Relaxed structures from a DFT study of interstitial H in amorphous Ga-Zn oxide (Ga:Zn = 2:1)

They can include metastable forms and reference structures, such as a clean host or a free molecule. Learned potentials proposed many of the starting structures, and made any amorphous part.

A periodic cell (Ga48HO96Zn24, charge +1), relaxed in HSE06:
169
Lattice="12.9388 0 0 0 12.9388 0 0 0 12.9388" pbc="T T T"
O 7.493 1.25 0.115
Zn 0.464 2.922 0.075
Ga 5.484 4.536 0.233
O 3.823 5.422 0.162
O 1.327 8.815 0.325
O 8.869 4.869 0.519
O 4.144 8.415 0.502
Zn 3.799 12.743 0.451
Ga 9.235 0.868 0.577
Zn 10.409 3.663 0.771
O 6.951 9.406 0.872
Ga 5.215 9.92 0.897
O 11.747 10.096 1.064
O 6.122 6 1.172
Ga 0.844 7.225 1.233
O 5.347 3.062 1.276
Ga 9.937 6.213 1.267
O 1.929 12.42 1.328
Ga 4.42 6.806 1.386
Ga 6.313 1.524 1.458
O 10.398 1.949 1.595
Ga 10.574 11.552 1.599
O 5.029 0.278 1.772
O 9.694 7.914 1.76
O 0.468 2.514 1.963
Zn 2.725 9.182 2.123
O 8.995 12.617 2.086
O 2.459 7.16 2.183
O 12.137 12.496 2.223
Zn 8.227 9.066 2.299
Ga 11.978 1.392 2.356
O 10.694 4.935 2.363
O 12.414 7.433 2.369
Ga 11.207 8.86 2.373
O 4.497 10.043 2.584
O 2.953 4.17 2.829
O 9.798 10.269 2.776
Ga 0.905 11.894 2.774
Zn 6.642 5.554 2.999
Zn 4.533 3.254 3.146
O 7.15 1.442 3.179
Ga 1.248 3.574 3.234
O 1.361 10.11 3.162
O 4.686 6.583 3.274
Ga 7.88 12.666 3.518
Ga 2.683 5.876 3.567
Zn 4.867 0.017 3.68
O 0.874 5.301 3.661
O 8.32 6.154 3.682
H 3.388 11.067 3.76
Ga 9.656 4.911 3.887
O 7.157 8.893 3.866
O 6.052 4.067 4.021
O 6.413 11.701 4.04
Ga 5.706 9.978 4.055
O 11.82 1.623 4.179
Zn 12.438 6.507 4.21
O 11.689 9.265 4.191
Zn 9.962 1.725 4.372
O 3.514 11.767 4.411
O 0.977 12.662 4.458
O 4.777 1.759 4.587
O 9.068 3.332 4.616
Ga 6.623 2.493 4.672
Ga 0.526 9.312 4.656
Zn 10.134 10.22 4.674
O 8.987 0.184 4.935
O 1.395 2.773 4.88
O 10.853 5.772 5.042
Ga 4.769 7.17 5.042
Zn 7.792 7.499 5.018
Ga 0.367 1.255 5.271
O 3.173 6.25 5.341
O 0.758 7.617 5.338
O 4.66 9.001 5.255
Ga 2.235 11.78 5.796
O 6.234 6.74 6.014
O 0.983 10.423 6.038
O 9.107 10.659 6.131
Zn 3.746 1.728 6.222
O 7.178 2.232 6.395
O 9.207 7.921 6.41
Ga 9.891 6.216 6.495
O 2.099 0.564 6.618
Zn 8.858 3.271 6.625
Ga 1.168 3.568 6.586
Ga 1.892 6.683 6.617
Ga 9.018 12.432 6.628
O 8.403 5.134 6.73
O 12.778 2.243 6.853
O 0.601 5.281 7.04
O 2.923 3.278 7.08
Zn 4.135 9.302 7.125
O 3.523 11.113 7.084
Ga 6.791 5.712 7.427
Ga 9.188 9.415 7.492
O 10.578 12.774 7.478
O 2.44 8.194 7.617
Zn 0.889 9.327 7.613
O 4.856 0.892 7.691
O 7.548 12.609 7.745
Ga 6.64 1.316 7.889
Ga 11.436 1.477 8.031
O 9.898 2.532 7.997
O 10.67 5.716 8.074
O 5.68 4.484 8.213
O 2.964 5.796 8.221
Ga 4.148 12.265 8.339
O 12.79 0.106 8.396
Ga 1.524 0.714 8.408
Ga 3.834 4.215 8.365
Ga 12.462 5.971 8.443
O 12.773 7.747 8.402
O 10.681 9.968 8.419
O 4.872 8.173 8.54
O 7.726 9.748 8.534
Ga 11.633 11.625 8.69
O 7.614 6.669 8.82
Ga 3.344 7.36 9.113
O 0.15 10.345 9.09
Ga 7.249 11.403 9.151
Ga 9.328 6.198 9.324
Zn 6.627 8.272 9.259
O 1.583 2.235 9.434
O 5.389 11.432 9.441
O 2.648 12.547 9.375
Ga 11.778 8.86 9.478
O 7.062 1.993 9.554
O 11.611 2.092 9.872
Zn 9.759 2.969 9.928
O 10.284 7.641 9.91
O 4.079 3.348 10.045
Zn 6.067 3.584 9.984
O 12.715 5.213 10.105
Zn 1.711 10.972 10.105
Zn 0.13 3.29 10.199
O 9.139 4.752 10.436
O 11.018 12.145 10.351
O 3.155 9.684 10.499
O 7.918 12.042 10.687
Ga 2.795 2.292 10.835
O 2.815 6.868 10.83
Ga 4.816 10.381 10.87
O 6.189 9.141 10.992
Zn 7.776 0.986 11.064
Ga 11.265 0.782 11.273
O 11.914 8.957 11.339
Zn 9.587 11.32 11.362
O 9.631 1.684 11.594
O 6.48 4.491 11.641
O 1.793 3.663 11.716
Ga 10.197 8.066 11.714
O 0.827 11.311 11.832
Ga 8.101 5.332 11.883
Ga 2.43 5.41 11.912
Ga 12.223 5.56 11.874
O 8.306 7.169 11.854
Zn 2.796 8.477 11.963
O 9.204 9.578 12.023
O 2.765 0.9 12.058
Ga 7.531 8.823 12.178
O 12.769 1.133 12.35
O 11.837 3.88 12.422
O 10.993 6.662 12.65
Ga 12.882 9.897 12.58
O 4.666 11.129 12.571
Ga 1.198 12.907 12.63
O 0.867 6.01 12.789
O 10.322 12.413 12.882

A periodic cell (Ga48HO96Zn24, charge +1), relaxed in r2SCAN:
169
Lattice="12.9388 0 0 0 12.9388 0 0 0 12.9388" pbc="T T T"
Zn 0.545 2.98 0.051
O 10.104 12.38 0.129
O 3.844 5.386 0.207
O 1.32 8.794 0.181
O 7.538 1.218 0.254
Ga 5.462 4.482 0.29
O 4.353 8.279 0.296
O 8.987 4.732 0.381
Zn 3.775 12.691 0.468
Ga 9.22 0.874 0.88
O 6.989 9.366 0.873
Ga 5.202 9.802 0.87
O 11.772 10.077 1.081
O 6.17 5.929 1.187
Ga 10.001 6.079 1.154
O 5.285 2.986 1.311
Ga 1.011 7.352 1.279
O 10.463 2.196 1.393
Ga 4.427 6.824 1.417
O 1.923 12.454 1.369
Ga 6.247 1.459 1.535
Ga 10.651 11.534 1.68
O 5.013 0.162 1.822
O 9.745 7.748 1.795
O 0.51 2.566 1.911
H 10.597 3.93 2.074
Ga 11.976 1.481 2.209
O 2.595 7.115 2.189
Zn 8.253 8.916 2.229
O 12.178 12.575 2.153
O 10.681 4.84 2.435
O 12.483 7.403 2.35
Ga 11.234 8.79 2.351
O 4.799 9.885 2.641
O 9.296 12.933 2.573
O 9.738 10.247 2.675
O 2.957 4.181 2.849
Ga 0.912 11.956 2.842
Zn 6.585 5.517 3.047
O 7.11 1.438 3.23
Zn 4.491 3.21 3.189
Ga 1.249 3.593 3.234
O 1.17 10.108 3.206
O 4.849 6.618 3.302
Zn 3.067 10.042 3.314
Ga 2.661 5.888 3.568
O 0.864 5.298 3.74
O 8.283 6.144 3.688
Ga 7.837 12.711 3.726
Zn 4.693 12.828 3.728
O 11.734 1.776 4.025
Ga 9.575 4.911 3.999
O 7.513 9.024 4.022
Zn 9.86 1.584 4.132
O 5.992 4.038 4.088
Ga 5.935 9.947 4.134
Zn 12.448 6.55 4.224
O 11.522 9.162 4.215
O 6.386 11.731 4.183
O 3.271 11.702 4.293
O 9.053 3.262 4.528
O 0.814 12.697 4.54
O 4.719 1.684 4.601
Zn 9.815 10.017 4.592
Ga 6.526 2.445 4.733
Ga 0.348 9.353 4.736
O 1.373 2.748 4.861
O 10.847 5.788 5.036
Ga 4.799 7.166 5.058
Zn 7.838 7.443 5.078
O 8.812 0.355 5.178
Ga 0.189 1.334 5.176
O 4.717 9.023 5.234
O 3.181 6.286 5.325
O 0.73 7.653 5.365
Ga 2.211 11.819 5.803
O 6.264 6.757 6.054
O 0.929 10.459 6.086
O 9.097 10.668 6.167
Zn 3.763 1.681 6.278
O 7.076 2.328 6.469
Zn 8.852 3.209 6.488
Ga 9.942 6.21 6.544
O 9.257 7.917 6.465
Ga 1.182 3.551 6.567
Ga 1.896 6.702 6.61
O 2.167 0.548 6.711
O 8.44 5.108 6.675
Ga 9.073 12.426 6.737
O 12.735 2.238 6.81
O 0.61 5.276 7.004
O 2.933 3.271 7.068
Zn 4.168 9.317 7.134
O 3.55 11.114 7.076
Ga 6.828 5.669 7.428
Ga 9.216 9.429 7.533
O 10.69 12.716 7.487
O 2.462 8.211 7.614
Zn 0.933 9.362 7.65
O 4.909 0.908 7.775
O 9.815 2.38 7.856
O 7.613 12.625 7.872
Ga 6.7 1.324 7.952
Ga 11.454 1.468 8.009
O 10.708 5.628 8.102
O 5.694 4.481 8.239
O 2.982 5.804 8.197
O 12.745 7.779 8.329
Ga 3.835 4.21 8.363
Ga 12.506 5.988 8.418
Ga 4.159 12.264 8.352
Ga 1.553 0.724 8.461
O 4.908 8.157 8.511
O 10.669 9.999 8.508
O 12.805 0.16 8.594
O 7.745 9.748 8.571
O 7.651 6.634 8.822
Ga 11.671 11.632 8.773
Ga 3.37 7.366 9.114
O 0.171 10.353 9.139
Zn 6.657 8.248 9.235
Ga 7.26 11.387 9.238
Ga 9.359 6.147 9.347
O 2.687 12.559 9.434
O 1.551 2.274 9.462
Ga 11.79 8.854 9.479
O 5.398 11.433 9.469
O 7.255 2.057 9.606
Zn 9.465 2.884 9.682
O 11.529 2.207 9.791
O 10.306 7.598 9.91
O 4.11 3.285 10.013
Zn 6.072 3.564 9.986
O 12.866 5.316 10.081
Zn 0.086 3.356 10.219
Zn 1.744 10.985 10.152
O 9.089 4.68 10.429
O 10.973 12.192 10.427
O 3.165 9.659 10.464
Ga 2.797 2.286 10.843
O 2.863 6.859 10.823
O 7.898 12.049 10.792
O 6.235 9.16 10.946
Ga 4.816 10.359 10.878
Ga 11.306 0.895 11.156
Zn 7.795 0.972 11.196
O 11.894 8.974 11.334
Zn 9.579 11.333 11.464
O 9.649 1.791 11.56
O 1.865 3.682 11.729
O 6.459 4.404 11.681
Ga 10.219 8.059 11.708
Ga 12.376 5.655 11.849
O 0.789 11.358 11.833
Ga 8.023 5.327 11.869
Ga 2.486 5.43 11.937
O 8.32 7.136 11.881
Zn 2.853 8.474 11.986
O 9.211 9.554 12.027
O 2.743 0.906 12.096
O 11.969 3.902 12.194
Ga 7.529 8.803 12.165
O 12.719 1.173 12.366
Zn 10.193 3.349 12.645
O 11.037 6.634 12.613
Ga 12.902 9.897 12.573
O 4.655 11.084 12.595
Ga 1.164 12.933 12.671
O 0.946 6.016 12.864

A periodic cell (Ga48HO96Zn24, charge +1), relaxed in HSE06:
169
Lattice="12.9388 0 0 0 12.9388 0 0 0 12.9388" pbc="T T T"
Zn 0.538 2.975 0.052
O 3.848 5.38 0.188
O 1.313 8.771 0.166
O 10.087 12.37 0.151
O 7.551 1.219 0.267
Ga 5.468 4.487 0.282
O 4.355 8.278 0.309
O 8.997 4.737 0.361
Zn 3.779 12.691 0.471
Ga 9.211 0.85 0.921
O 6.998 9.355 0.87
Ga 5.217 9.792 0.873
Ga 10.002 6.083 1.137
O 11.779 10.068 1.079
O 6.153 5.924 1.199
O 5.301 2.991 1.299
Ga 1.01 7.335 1.268
O 10.455 2.176 1.4
Ga 4.42 6.812 1.411
O 1.917 12.466 1.37
Ga 6.256 1.466 1.539
Ga 10.664 11.52 1.681
O 5.008 0.191 1.824
O 9.752 7.741 1.799
O 0.492 2.572 1.917
H 10.573 3.937 2.074
Ga 11.97 1.477 2.219
O 2.59 7.087 2.17
Zn 8.263 8.92 2.235
O 12.175 12.573 2.158
O 12.491 7.401 2.344
Ga 11.241 8.781 2.346
O 10.657 4.844 2.426
O 4.807 9.896 2.639
O 9.284 12.919 2.598
O 9.758 10.241 2.683
Ga 0.91 11.963 2.842
O 2.951 4.168 2.855
Zn 6.576 5.515 3.056
O 7.102 1.439 3.243
Zn 4.491 3.2 3.17
Ga 1.245 3.594 3.234
O 1.181 10.122 3.207
O 4.825 6.609 3.304
Zn 3.078 10.066 3.315
Ga 2.67 5.879 3.563
O 0.872 5.298 3.736
O 8.27 6.141 3.704
Ga 7.83 12.72 3.747
Zn 4.7 12.83 3.729
O 11.732 1.751 4.031
Ga 9.573 4.924 4.001
O 7.497 9.019 4.015
O 5.984 4.025 4.08
Ga 5.933 9.947 4.134
Zn 9.858 1.591 4.155
Zn 12.458 6.55 4.223
O 11.546 9.161 4.206
O 6.388 11.728 4.186
O 3.278 11.709 4.304
O 9.079 3.277 4.542
O 0.82 12.702 4.537
O 4.71 1.683 4.608
Zn 9.865 10.03 4.6
Ga 6.5 2.441 4.743
Ga 0.366 9.354 4.727
O 1.356 2.757 4.862
O 10.84 5.807 5.031
Ga 4.792 7.164 5.055
Zn 7.827 7.453 5.085
O 8.808 0.358 5.192
Ga 0.194 1.333 5.176
O 4.723 9.016 5.233
O 3.173 6.294 5.32
O 0.731 7.658 5.369
Ga 2.216 11.818 5.807
O 6.252 6.75 6.051
O 0.94 10.455 6.078
O 9.12 10.675 6.165
Zn 3.756 1.676 6.289
O 7.067 2.324 6.47
Zn 8.836 3.221 6.495
Ga 9.938 6.222 6.537
O 9.253 7.926 6.468
Ga 1.178 3.55 6.569
Ga 1.895 6.699 6.606
O 2.164 0.541 6.714
O 8.439 5.124 6.688
Ga 9.067 12.426 6.745
O 12.739 2.233 6.807
O 0.615 5.275 7.014
O 2.927 3.271 7.07
Zn 4.158 9.312 7.131
O 3.553 11.114 7.08
Ga 6.823 5.68 7.431
Ga 9.216 9.438 7.532
O 10.668 12.724 7.516
O 2.454 8.199 7.62
Zn 0.922 9.355 7.643
O 4.907 0.895 7.774
O 9.83 2.404 7.854
O 7.606 12.626 7.869
Ga 6.691 1.322 7.955
Ga 11.453 1.471 8.002
O 10.705 5.656 8.094
O 5.692 4.49 8.24
O 2.988 5.796 8.188
O 12.741 7.78 8.337
Ga 3.839 4.206 8.357
Ga 12.501 5.993 8.417
Ga 4.157 12.258 8.357
Ga 1.548 0.712 8.461
O 4.896 8.159 8.517
O 10.67 10.001 8.506
O 12.8 0.153 8.567
O 7.743 9.763 8.561
O 7.645 6.65 8.816
Ga 11.666 11.635 8.784
Ga 3.37 7.348 9.106
O 0.169 10.354 9.134
Zn 6.647 8.266 9.23
Ga 7.255 11.395 9.237
Ga 9.352 6.164 9.333
O 2.68 12.551 9.427
O 1.556 2.257 9.463
Ga 11.79 8.86 9.477
O 5.398 11.439 9.479
O 7.227 2.047 9.608
Zn 9.497 2.897 9.683
O 11.551 2.202 9.781
O 10.303 7.605 9.905
O 4.103 3.283 10.005
Zn 6.064 3.564 9.988
O 12.849 5.311 10.075
Zn 0.101 3.356 10.212
Zn 1.742 10.98 10.16
O 9.083 4.695 10.405
O 10.988 12.192 10.442
O 3.176 9.678 10.492
Ga 2.796 2.284 10.841
O 2.863 6.85 10.815
O 7.905 12.056 10.78
Ga 4.826 10.369 10.893
O 6.243 9.169 10.952
Ga 11.314 0.903 11.144
Zn 7.803 0.977 11.197
O 11.893 8.976 11.328
O 9.658 1.8 11.528
Zn 9.574 11.341 11.473
O 1.861 3.678 11.722
O 6.464 4.417 11.677
Ga 10.222 8.061 11.697
Ga 12.371 5.643 11.844
O 0.795 11.349 11.848
Ga 8.034 5.328 11.851
Ga 2.484 5.425 11.931
O 8.323 7.135 11.881
Zn 2.864 8.466 11.985
O 9.214 9.549 12.016
O 2.744 0.903 12.089
O 11.964 3.898 12.197
Ga 7.538 8.8 12.163
O 12.725 1.167 12.355
O 11.04 6.636 12.602
Ga 12.905 9.885 12.571
O 4.676 11.084 12.61
Zn 10.193 3.326 12.66
Ga 1.167 12.931 12.667
O 0.942 6.006 12.851

A periodic cell (Ga48HO96Zn24, charge -1), relaxed in r2SCAN:
169
Lattice="12.9388 0 0 0 12.9388 0 0 0 12.9388" pbc="T T T"
O 7.452 1.329 0.137
Zn 0.579 2.904 0.113
Zn 10.271 3.404 0.186
O 3.856 5.399 0.198
O 1.298 8.82 0.185
Ga 5.508 4.56 0.29
O 4.32 8.307 0.278
O 8.953 4.797 0.465
Ga 9.166 0.863 0.555
Ga 5.19 9.836 0.817
O 6.968 9.375 0.868
O 11.732 10.146 1.086
O 6.159 6.03 1.195
Ga 10.069 6.102 1.245
Ga 0.996 7.362 1.264
O 5.377 3.116 1.385
Ga 4.398 6.86 1.415
Ga 6.314 1.563 1.539
Ga 10.454 11.53 1.596
O 1.759 12.28 1.624
O 5.031 0.272 1.688
O 10.216 2.023 1.678
O 9.74 7.842 1.685
O 0.469 2.515 1.992
O 8.841 12.556 2.03
O 2.572 7.059 2.149
Ga 11.876 1.528 2.315
O 12.49 7.465 2.348
Zn 8.223 8.907 2.274
O 11.858 12.602 2.341
O 10.774 4.952 2.446
Ga 11.222 8.837 2.359
O 4.623 10.077 2.524
O 9.752 10.204 2.748
Zn 2.871 10.774 2.736
O 2.935 4.143 2.895
Zn 6.62 5.606 3.045
Ga 0.525 11.951 2.98
O 7.228 1.49 3.207
Zn 4.538 3.295 3.235
O 1.066 10.179 3.222
Ga 1.216 3.579 3.288
O 4.801 6.616 3.307
Ga 7.805 12.63 3.535
Zn 4.696 0.016 3.625
Ga 2.663 5.881 3.569
O 8.31 6.219 3.716
O 0.866 5.299 3.754
Zn 9.694 1.787 3.92
Ga 9.647 4.954 3.882
O 7.232 8.976 3.912
O 11.625 1.866 4.122
O 6.044 4.125 4.117
Ga 5.72 10.013 4.052
O 6.315 11.772 4.119
Zn 12.394 6.513 4.16
O 11.585 9.154 4.243
O 3.288 11.864 4.298
O 4.818 1.761 4.591
O 8.959 3.385 4.588
Zn 10.016 10.136 4.643
Ga 6.669 2.541 4.704
Ga 0.438 9.302 4.736
O 0.663 12.71 4.668
O 9.014 0.193 4.859
O 1.316 2.737 4.919
O 10.856 5.767 5.076
Ga 4.785 7.194 5.058
Zn 7.782 7.534 5.062
Ga 0.055 1.379 5.254
O 3.184 6.269 5.335
O 4.698 9.03 5.264
O 0.716 7.599 5.371
Ga 2.21 11.839 5.789
O 6.244 6.769 6.075
O 0.98 10.427 6.094
O 9.103 10.684 6.135
Zn 3.802 1.693 6.238
O 7.226 2.243 6.421
O 9.219 7.933 6.439
Ga 9.905 6.222 6.526
Zn 8.949 3.246 6.572
Ga 1.183 3.543 6.624
Ga 1.892 6.693 6.607
Ga 9.08 12.485 6.575
O 2.24 0.556 6.741
O 8.436 5.108 6.749
O 12.711 2.279 6.908
O 2.946 3.259 7.089
O 0.634 5.27 7.066
Zn 4.159 9.33 7.129
O 3.54 11.126 7.069
Ga 6.818 5.673 7.437
Ga 9.23 9.444 7.498
O 10.642 12.76 7.457
O 2.467 8.199 7.613
Zn 0.953 9.37 7.686
O 7.628 12.633 7.748
O 4.943 0.933 7.76
Ga 6.738 1.346 7.936
O 9.831 2.451 8.017
Ga 11.423 1.466 8.107
O 10.709 5.686 8.089
O 5.714 4.437 8.232
O 3.029 5.806 8.205
Ga 4.157 12.296 8.315
Ga 3.853 4.202 8.378
O 12.808 7.76 8.429
O 10.716 9.981 8.44
O 12.824 0.117 8.471
Ga 1.563 0.727 8.467
Ga 12.502 5.974 8.461
O 4.905 8.205 8.54
O 7.771 9.75 8.547
Ga 11.669 11.634 8.732
O 7.649 6.629 8.835
Ga 3.372 7.379 9.12
Ga 7.274 11.411 9.132
Zn 6.684 8.24 9.215
O 0.179 10.36 9.163
Ga 9.366 6.131 9.354
O 5.408 11.384 9.366
O 1.532 2.252 9.507
Ga 11.79 8.854 9.505
O 2.714 12.577 9.454
O 7.243 2.027 9.619
O 11.537 2.05 9.931
Zn 9.439 2.74 9.941
O 10.299 7.611 9.919
O 4.101 3.298 10.038
Zn 6.083 3.551 10.018
O 12.793 5.229 10.116
Zn 1.745 11.016 10.178
Zn 0.02 3.279 10.294
O 9.106 4.669 10.438
O 3.145 9.635 10.424
O 10.977 12.189 10.369
O 7.845 12.087 10.709
O 2.843 6.855 10.823
Ga 4.833 10.288 10.768
Ga 2.793 2.283 10.874
O 6.24 9.103 10.924
Zn 6.944 0.782 11.229
Zn 9.531 11.348 11.344
Ga 11.316 0.775 11.386
O 11.86 9.022 11.357
H 5.298 0.836 11.501
O 6.475 4.471 11.67
Ga 10.195 8.061 11.732
O 1.865 3.665 11.778
O 9.798 1.859 11.855
Ga 8.094 5.321 11.886
Ga 2.48 5.424 11.95
Ga 12.347 5.594 11.898
O 8.329 7.149 11.854
O 0.858 11.37 11.891
Zn 2.816 8.484 11.973
O 9.184 9.588 11.987
O 2.753 0.927 12.172
Ga 7.524 8.795 12.172
O 11.981 3.857 12.338
O 12.799 1.08 12.536
O 4.714 11.069 12.46
O 11.029 6.625 12.607
Ga 12.877 9.941 12.593
Zn 4.454 0.06 12.782
O 0.941 6.037 12.846
O 10.274 12.412 12.878
Ga 1.302 12.868 12.864

A periodic cell (Ga48HO96Zn24, charge -1), relaxed in HSE06:
169
Lattice="12.9388 0 0 0 12.9388 0 0 0 12.9388" pbc="T T T"
Zn 0.575 2.903 0.116
O 7.467 1.309 0.154
Zn 10.277 3.399 0.181
O 3.862 5.396 0.183
O 1.294 8.805 0.172
Ga 5.51 4.557 0.284
O 4.323 8.305 0.293
O 8.968 4.804 0.445
Ga 9.181 0.861 0.574
Ga 5.203 9.828 0.819
O 6.976 9.365 0.856
O 11.738 10.143 1.086
O 6.147 6.014 1.205
Ga 10.073 6.107 1.234
Ga 1 7.354 1.257
O 5.384 3.108 1.369
Ga 4.398 6.848 1.413
Ga 6.323 1.562 1.542
Ga 10.468 11.534 1.609
O 1.761 12.289 1.617
O 5.032 0.288 1.694
O 10.236 2.026 1.667
O 9.751 7.84 1.692
O 0.46 2.525 1.998
O 2.572 7.039 2.136
O 8.866 12.575 2.069
Ga 11.877 1.526 2.325
O 12.501 7.471 2.343
Zn 8.232 8.915 2.266
O 11.878 12.604 2.337
O 10.767 4.966 2.44
Ga 11.229 8.836 2.353
O 4.641 10.081 2.524
O 9.762 10.206 2.744
Zn 2.881 10.762 2.748
O 2.93 4.137 2.903
Ga 0.544 11.961 2.979
Zn 6.617 5.588 3.054
O 7.208 1.488 3.224
Zn 4.533 3.278 3.209
O 1.075 10.188 3.225
Ga 1.214 3.583 3.291
O 4.788 6.609 3.308
Zn 4.701 0.005 3.628
Ga 2.669 5.877 3.565
Ga 7.806 12.643 3.551
O 8.302 6.209 3.723
O 0.874 5.302 3.752
Ga 9.655 4.965 3.882
O 7.244 8.977 3.909
Zn 9.709 1.788 3.971
O 11.635 1.84 4.13
O 6.033 4.1 4.107
Ga 5.735 10.007 4.05
O 6.325 11.765 4.117
Zn 12.404 6.519 4.158
O 11.595 9.157 4.232
O 3.28 11.866 4.298
O 4.795 1.752 4.596
O 8.998 3.4 4.597
Zn 10.027 10.134 4.638
Ga 6.619 2.517 4.717
Ga 0.441 9.308 4.73
O 0.667 12.713 4.667
O 8.995 0.205 4.888
O 1.303 2.75 4.924
O 10.852 5.792 5.072
Ga 4.782 7.189 5.053
Zn 7.777 7.531 5.062
Ga 0.07 1.377 5.259
O 3.176 6.283 5.329
O 4.714 9.023 5.261
O 0.717 7.61 5.373
Ga 2.21 11.836 5.789
O 6.236 6.757 6.068
O 0.984 10.424 6.088
O 9.126 10.687 6.138
Zn 3.785 1.688 6.252
O 7.204 2.252 6.425
O 9.216 7.939 6.444
Ga 9.903 6.232 6.521
Zn 8.927 3.259 6.574
Ga 1.175 3.547 6.628
Ga 1.887 6.696 6.601
Ga 9.079 12.478 6.59
O 2.223 0.549 6.743
O 8.436 5.123 6.762
O 12.713 2.275 6.907
O 2.934 3.26 7.094
O 0.634 5.274 7.072
Zn 4.147 9.326 7.121
O 3.544 11.127 7.063
Ga 6.815 5.681 7.439
Ga 9.231 9.448 7.498
O 10.631 12.76 7.479
O 2.456 8.191 7.618
Zn 0.937 9.363 7.678
O 7.621 12.634 7.747
O 4.939 0.918 7.755
Ga 6.727 1.341 7.934
O 9.832 2.455 8.007
Ga 11.417 1.467 8.103
O 10.706 5.705 8.084
O 5.707 4.452 8.234
O 3.029 5.8 8.198
Ga 4.151 12.289 8.317
Ga 3.852 4.201 8.373
O 12.793 7.764 8.431
O 12.812 0.121 8.468
Ga 1.551 0.72 8.469
Ga 12.495 5.981 8.459
O 4.891 8.202 8.538
O 7.763 9.76 8.53
O 10.708 9.986 8.45
Ga 11.663 11.639 8.747
O 7.643 6.639 8.832
Ga 3.37 7.363 9.111
Ga 7.265 11.412 9.125
Zn 6.672 8.254 9.204
O 0.173 10.363 9.158
Ga 9.358 6.142 9.344
O 5.404 11.387 9.371
O 2.703 12.568 9.44
O 1.527 2.239 9.514
Ga 11.785 8.861 9.506
O 7.219 2.022 9.612
O 11.533 2.055 9.923
Zn 9.456 2.755 9.931
O 10.298 7.611 9.917
O 4.091 3.294 10.028
Zn 6.072 3.554 10.016
O 12.784 5.232 10.109
Zn 1.74 11.011 10.187
Zn 0.021 3.281 10.291
O 9.098 4.678 10.421
O 3.155 9.653 10.448
O 10.985 12.191 10.387
O 7.846 12.082 10.696
O 2.848 6.848 10.816
Ga 4.841 10.297 10.779
Ga 2.789 2.284 10.873
O 6.242 9.107 10.923
Zn 6.962 0.78 11.234
Ga 11.318 0.786 11.378
O 11.86 9.021 11.353
Zn 9.525 11.354 11.357
H 5.302 0.856 11.514
O 6.481 4.472 11.671
Ga 10.198 8.058 11.722
O 1.869 3.666 11.778
O 9.803 1.852 11.854
Ga 8.098 5.321 11.875
Ga 2.481 5.423 11.947
Ga 12.349 5.594 11.891
O 8.329 7.146 11.851
O 0.858 11.362 11.902
Zn 2.828 8.477 11.972
O 9.185 9.578 11.972
O 2.751 0.922 12.163
Ga 7.529 8.791 12.161
O 11.987 3.86 12.328
O 12.806 1.079 12.518
O 4.741 11.069 12.47
O 11.034 6.628 12.598
Ga 12.878 9.931 12.594
Zn 4.449 0.059 12.796
O 0.941 6.035 12.835
O 10.261 12.402 12.897
Ga 1.3 12.866 12.859
